Relaxed structures from a DFT study of SiH3SiHSiH3 adsorbed on Ru/Si-terminated CsCl-type RuSi(110) precovered with 1.2 dmbd per nm²

They can include metastable forms and reference structures, such as a clean host or a free molecule. Learned potentials proposed many of the starting structures, and made any amorphous part.

A slab (C12H27Ru56Si59), relaxed in rev-vdW-DF2 with the first 56 atoms held:
154
Lattice="14.3579 0 0 -4.786 11.8446 0 0 0 25" pbc="T T F"
Si 3.59 0 6
Si 10.768 0 6
Ru 1.196 0.846 6
Ru 8.375 0.846 6
Si 5.982 1.692 6
Si 13.161 1.692 6
Ru 3.59 2.538 6
Ru 10.768 2.538 6
Si 1.196 3.384 6
Si 8.375 3.384 6
Ru -1.196 4.23 6
Ru 5.982 4.23 6
Si 3.59 5.076 6
Si 10.768 5.076 6
Ru 1.196 5.922 6
Ru 8.375 5.922 6
Si -1.196 6.768 6
Si 5.982 6.768 6
Ru 3.59 7.614 6
Ru 10.768 7.614 6
Si 1.197 8.46 6
Si 8.375 8.46 6
Ru -1.196 9.306 6
Ru 5.982 9.306 6
Si -3.59 10.152 6
Si 3.59 10.152 6
Ru 1.197 10.999 6
Ru 8.375 10.999 6
Si 0 0 8.072
Si 7.179 0 8.072
Ru 4.786 0.846 8.072
Ru 11.965 0.846 8.072
Si 2.393 1.692 8.072
Si 9.572 1.692 8.072
Ru 0 2.538 8.072
Ru 7.179 2.538 8.072
Si 4.786 3.384 8.072
Si 11.965 3.384 8.072
Ru 2.393 4.23 8.072
Ru 9.572 4.23 8.072
Si 0 5.076 8.072
Si 7.179 5.076 8.072
Ru -2.393 5.922 8.072
Ru 4.786 5.922 8.072
Si 2.393 6.768 8.072
Si 9.572 6.768 8.072
Ru 0 7.614 8.072
Ru 7.179 7.614 8.072
Si -2.393 8.46 8.072
Si 4.786 8.46 8.072
Ru 2.393 9.306 8.072
Ru 9.572 9.306 8.072
Si 0 10.152 8.072
Si 7.179 10.152 8.072
Ru -2.393 10.999 8.072
Ru 4.786 10.999 8.072
Ru 8.344 0.901 10.126
Ru 3.61 2.489 10.131
Ru 10.806 2.476 10.136
Ru -1.155 4.186 10.141
Si 10.756 5.084 10.147
Ru 1.168 5.973 10.13
Ru 8.326 5.969 10.129
Ru 10.754 7.613 10.081
Ru -1.197 9.26 10.117
Ru 6.034 9.261 10.142
Si -3.621 10.128 10.143
Si 3.624 10.173 10.148
Ru 1.217 11.013 10.134
Ru 8.338 11.045 10.141
Si 3.543 0.004 10.153
Si 10.776 0 10.19
Ru 1.176 0.868 10.154
Si 5.978 1.696 10.186
Si 1.205 3.381 10.18
Si 8.39 3.39 10.168
Ru 5.963 4.227 10.179
Si 3.564 5.078 10.163
Si -1.222 6.749 10.185
Ru 3.603 7.612 10.187
Si 1.205 8.435 10.168
Si 8.395 8.454 10.191
Si 13.164 1.693 10.281
Si 5.981 6.77 10.263
Si -0.014 10.158 11.975
Ru 2.391 4.239 12.105
Ru 9.589 4.232 12.081
Ru 11.923 5.917 12.102
Ru 9.589 9.313 12.11
Ru 4.796 10.994 12.099
Si 9.575 1.696 12.23
Si 4.732 3.409 12.192
Si 11.929 3.421 12.197
Si 7.247 5.05 12.155
Si -0.02 5.079 12.222
Si 4.78 8.507 12.192
Si 7.182 10.166 12.225
Ru -2.347 10.989 12.183
Si -4.731 11.802 12.199
Si 2.457 11.802 12.189
Ru 4.745 0.867 12.331
Si 2.368 1.711 12.267
Ru 7.136 2.485 12.309
Si 2.413 6.734 12.26
Si 9.58 6.74 12.325
Ru 0.023 7.601 12.292
Si -2.426 8.44 12.257
Ru 2.332 9.323 12.3
Ru 12.015 0.857 12.379
Ru 0.009 2.546 12.364
Ru 4.78 5.952 12.379
Ru 7.204 7.595 12.366
H 2.735 9.039 13.865
H 7.237 2.604 14.031
H -0.171 7.751 14.012
Si -0.829 11.153 14.102
Si 0.738 9.222 14.16
Si 5.965 1.449 14.308
C 11.556 1.437 14.508
C -0.399 3.245 14.462
C 4.957 5.126 14.463
C 5.291 6.5 14.54
C 6.744 6.903 14.536
C 7.086 8.272 14.512
C 12.877 0.933 14.579
C -0.274 1.835 14.562
H 11.35 2.505 14.615
H -1.369 3.737 14.577
H 5.733 4.369 14.57
H 6.32 9.037 14.641
H 3.981 4.817 14.847
H 7.738 4.941 14.814
H 1.278 0.326 14.944
H 10.759 0.8 14.902
H 0.432 3.84 14.851
H 8.076 8.556 14.876
H 9.076 10.825 14.854
H 4.368 8.444 15.032
H 6.778 0.456 15.094
H 1.799 2.013 15.149
C 7.709 5.959 15.228
H 8.735 6.353 15.189
H 7.334 10.876 15.232
C 0.956 1.319 15.282
H 3.323 7.03 15.273
C 4.359 7.39 15.338
C 8.27 11.445 15.276
H 5.306 2.295 15.358
H 1.19 8.84 15.543
H -1.169 11.581 15.509
H 7.405 5.876 16.288
H 8.509 11.621 16.34
H 0.741 1.254 16.364
H 4.673 7.354 16.398

A slab (C12H27Ru56Si59), relaxed in rev-vdW-DF2 with the first 56 atoms held:
154
Lattice="14.3579 0 0 -4.786 11.8446 0 0 0 25" pbc="T T F"
Si 3.59 0 6
Si 10.768 0 6
Ru 1.196 0.846 6
Ru 8.375 0.846 6
Si 5.982 1.692 6
Si 13.161 1.692 6
Ru 3.59 2.538 6
Ru 10.768 2.538 6
Si 1.196 3.384 6
Si 8.375 3.384 6
Ru -1.196 4.23 6
Ru 5.982 4.23 6
Si 3.59 5.076 6
Si 10.768 5.076 6
Ru 1.196 5.922 6
Ru 8.375 5.922 6
Si -1.196 6.768 6
Si 5.982 6.768 6
Ru 3.59 7.614 6
Ru 10.768 7.614 6
Si 1.197 8.46 6
Si 8.375 8.46 6
Ru -1.196 9.306 6
Ru 5.982 9.306 6
Si -3.59 10.152 6
Si 3.59 10.152 6
Ru 1.197 10.999 6
Ru 8.375 10.999 6
Si 0 0 8.072
Si 7.179 0 8.072
Ru 4.786 0.846 8.072
Ru 11.965 0.846 8.072
Si 2.393 1.692 8.072
Si 9.572 1.692 8.072
Ru 0 2.538 8.072
Ru 7.179 2.538 8.072
Si 4.786 3.384 8.072
Si 11.965 3.384 8.072
Ru 2.393 4.23 8.072
Ru 9.572 4.23 8.072
Si 0 5.076 8.072
Si 7.179 5.076 8.072
Ru -2.393 5.922 8.072
Ru 4.786 5.922 8.072
Si 2.393 6.768 8.072
Si 9.572 6.768 8.072
Ru 0 7.614 8.072
Ru 7.179 7.614 8.072
Si -2.393 8.46 8.072
Si 4.786 8.46 8.072
Ru 2.393 9.306 8.072
Ru 9.572 9.306 8.072
Si 0 10.152 8.072
Si 7.179 10.152 8.072
Ru -2.393 10.999 8.072
Ru 4.786 10.999 8.072
Si 3.547 0.008 10.15
Ru 1.22 0.822 10.101
Ru 8.361 0.881 10.12
Ru 10.741 2.578 10.137
Ru -1.219 4.272 10.142
Ru 8.4 5.882 10.134
Ru 10.789 7.575 10.127
Si 1.196 8.433 10.142
Ru -1.208 9.27 10.11
Ru 5.966 9.278 10.076
Ru 1.216 11.004 10.128
Ru 8.371 10.997 10.068
Si 5.992 1.7 10.172
Si 13.165 1.666 10.159
Ru 3.584 2.551 10.164
Si 1.179 3.373 10.204
Si 8.396 3.396 10.22
Ru 5.984 4.251 10.182
Ru 1.195 5.903 10.167
Si -1.217 6.753 10.223
Si 5.987 6.782 10.221
Ru 3.581 7.617 10.183
Si 8.363 8.481 10.155
Si -3.632 10.152 10.166
Si 3.631 10.166 10.165
Si 6 11.825 10.167
Si 3.582 5.082 10.261
Si 10.768 5.073 10.258
Si -0.02 10.177 11.972
Ru 11.969 0.824 12.107
Ru -0.029 2.491 12.111
Si 4.764 3.392 12.146
Ru 7.222 7.654 12.125
Ru 9.552 9.325 12.101
Ru 4.839 10.978 12.11
Si 2.334 1.685 12.227
Si 11.985 3.324 12.193
Si -0.014 5.044 12.232
Si 7.22 5.12 12.21
Si 2.388 6.788 12.183
Si 9.549 6.823 12.188
Ru 0.034 7.636 12.242
Si -2.436 8.475 12.223
Si 4.843 8.481 12.233
Ru -2.339 11.012 12.194
Si 2.483 11.809 12.161
Ru 4.762 0.885 12.303
Si 9.607 1.669 12.254
Ru 7.173 2.482 12.275
Ru 11.951 5.938 12.343
Ru 2.352 9.351 12.33
Ru 9.589 4.24 12.351
Ru 2.378 4.25 12.369
Ru 4.748 5.923 12.37
Si 7.225 10.187 12.431
Si 9.549 11.826 12.36
H 2.852 9.249 13.882
H 7.172 2.626 14.004
H -0.171 7.909 13.978
Si -0.841 11.21 14.108
Si 0.749 9.315 14.171
Si 6.021 1.378 14.279
C 5.232 5.268 14.446
C 2.769 3.562 14.47
C 10.035 3.636 14.479
C -1.969 5.441 14.492
H 3.715 3.035 14.584
H 11.012 3.164 14.6
H 5.389 4.195 14.573
H 12.585 4.378 14.647
C 2.7 4.973 14.578
C 9.884 5.04 14.578
C 3.939 5.832 14.579
C 11.073 5.955 14.567
H 6.048 5.872 14.843
H 10.053 7.891 14.843
H 1.915 2.999 14.856
H 9.217 3.023 14.867
H -1.176 6.094 14.859
H 8.266 6.497 14.88
H 6.881 0.378 15.007
H 1.169 6.5 14.977
H -2.548 7.915 15.106
H 0.664 4.814 15.247
H 7.857 4.794 15.241
C 10.901 7.307 15.229
H 3.002 7.736 15.163
H 4.777 7.723 15.206
C 1.503 5.517 15.327
C 8.651 5.55 15.288
H 5.411 2.174 15.4
C 3.877 7.117 15.378
H -1.16 11.664 15.511
H 1.197 8.911 15.55
H 10.741 7.158 16.311
H 1.763 5.613 16.396
H 8.89 5.718 16.354
H 3.841 6.859 16.452

A slab (C12H27Ru56Si59), relaxed in rev-vdW-DF2 with the first 56 atoms held:
154
Lattice="14.3579 0 0 -4.786 11.8446 0 0 0 25" pbc="T T F"
Si 3.59 0 6
Si 10.768 0 6
Ru 1.196 0.846 6
Ru 8.375 0.846 6
Si 5.982 1.692 6
Si 13.161 1.692 6
Ru 3.59 2.538 6
Ru 10.768 2.538 6
Si 1.196 3.384 6
Si 8.375 3.384 6
Ru -1.196 4.23 6
Ru 5.982 4.23 6
Si 3.59 5.076 6
Si 10.768 5.076 6
Ru 1.196 5.922 6
Ru 8.375 5.922 6
Si -1.196 6.768 6
Si 5.982 6.768 6
Ru 3.59 7.614 6
Ru 10.768 7.614 6
Si 1.197 8.46 6
Si 8.375 8.46 6
Ru -1.196 9.306 6
Ru 5.982 9.306 6
Si -3.59 10.152 6
Si 3.59 10.152 6
Ru 1.197 10.999 6
Ru 8.375 10.999 6
Si 0 0 8.072
Si 7.179 0 8.072
Ru 4.786 0.846 8.072
Ru 11.965 0.846 8.072
Si 2.393 1.692 8.072
Si 9.572 1.692 8.072
Ru 0 2.538 8.072
Ru 7.179 2.538 8.072
Si 4.786 3.384 8.072
Si 11.965 3.384 8.072
Ru 2.393 4.23 8.072
Ru 9.572 4.23 8.072
Si 0 5.076 8.072
Si 7.179 5.076 8.072
Ru -2.393 5.922 8.072
Ru 4.786 5.922 8.072
Si 2.393 6.768 8.072
Si 9.572 6.768 8.072
Ru 0 7.614 8.072
Ru 7.179 7.614 8.072
Si -2.393 8.46 8.072
Si 4.786 8.46 8.072
Ru 2.393 9.306 8.072
Ru 9.572 9.306 8.072
Si 0 10.152 8.072
Si 7.179 10.152 8.072
Ru -2.393 10.999 8.072
Ru 4.786 10.999 8.072
Ru 8.384 0.833 10.093
Ru 3.554 2.563 10.128
Ru -1.166 4.194 10.111
Ru 5.933 4.282 10.12
Ru 1.236 5.877 10.131
Ru 8.364 5.918 10.087
Ru 3.626 7.587 10.134
Ru 10.731 7.643 10.107
Ru 5.966 9.332 10.108
Ru -1.24 9.359 10.122
Si 3.56 10.156 10.15
Ru 1.181 10.993 10.069
Si 3.599 -0.001 10.222
Ru 1.201 0.842 10.17
Si 5.99 1.679 10.15
Si 13.168 1.696 10.18
Ru 10.806 2.486 10.152
Si 1.21 3.394 10.221
Si 8.366 3.393 10.168
Si 10.764 5.079 10.167
Si -1.188 6.761 10.157
Si 5.988 6.772 10.191
Si 8.375 8.443 10.183
Si 1.201 8.479 10.166
Si -3.585 10.148 10.247
Ru 8.385 10.982 10.162
Si 5.966 11.831 10.188
Si 3.588 5.081 10.263
Ru 4.843 0.855 12.116
Ru 7.151 2.547 12.085
Ru 9.565 4.239 12.115
Ru -2.392 5.929 12.089
Ru 0.013 7.627 12.081
Ru 7.181 7.624 12.122
Si -2.341 8.408 12.146
Ru 2.415 9.354 12.103
Si 2.43 1.698 12.216
Si 9.489 1.742 12.216
Si 4.814 3.354 12.179
Si 11.915 3.44 12.211
Si -0.023 5.104 12.25
Si 7.181 5.065 12.244
Si 9.572 6.73 12.246
Si 2.369 6.834 12.173
Si 4.8 8.507 12.245
Si 7.208 10.104 12.214
Si 0.036 10.166 12.231
Ru 4.815 11.057 12.199
Si 9.582 11.807 12.17
Ru -0.046 2.55 12.266
Ru 2.429 4.224 12.348
Ru 4.783 5.94 12.335
Ru 9.629 9.247 12.325
Ru -2.402 10.999 12.345
Si 7.233 0.042 12.379
Ru 12.031 0.768 12.356
H 0.083 2.528 14.001
Si 10.537 0.143 14.228
Si 12.954 1.759 14.326
C 2.001 4.877 14.474
C 4.475 6.549 14.482
C 10.569 9.185 14.55
C 9.254 9.702 14.491
C -2.583 10.082 14.548
C -2.707 11.493 14.507
C 3.286 4.296 14.572
C 4.534 5.135 14.555
H 1.864 5.956 14.569
H 3.535 7.083 14.632
H 1.119 0.13 14.702
H 9.063 10.763 14.658
H 6.046 3.551 14.827
H -2.796 7.227 14.78
H -0.995 8.567 14.774
H 2.937 0.214 14.874
H 4.171 2.305 14.882
H 1.162 4.301 14.87
H 5.345 7.096 14.854
H 8.463 9.05 14.866
H 9.876 1.298 14.953
H 12.282 2.861 15.092
H 6.621 5.206 15.113
H 9.816 7.236 15.105
H -0.497 10.243 15.094
H 2.418 2.429 15.2
C 5.756 4.536 15.221
C 10.739 7.826 15.196
C -1.328 9.529 15.192
C 3.377 2.957 15.276
H 13.597 0.917 15.395
H 6.367 9.093 15.53
Si 6.078 10.482 16.009
H 3.585 3.126 16.348
H 5.551 4.418 16.299
H 10.942 7.973 16.272
H -1.52 9.379 16.27
H 4.79 10.438 16.772
H 7.167 10.87 16.965
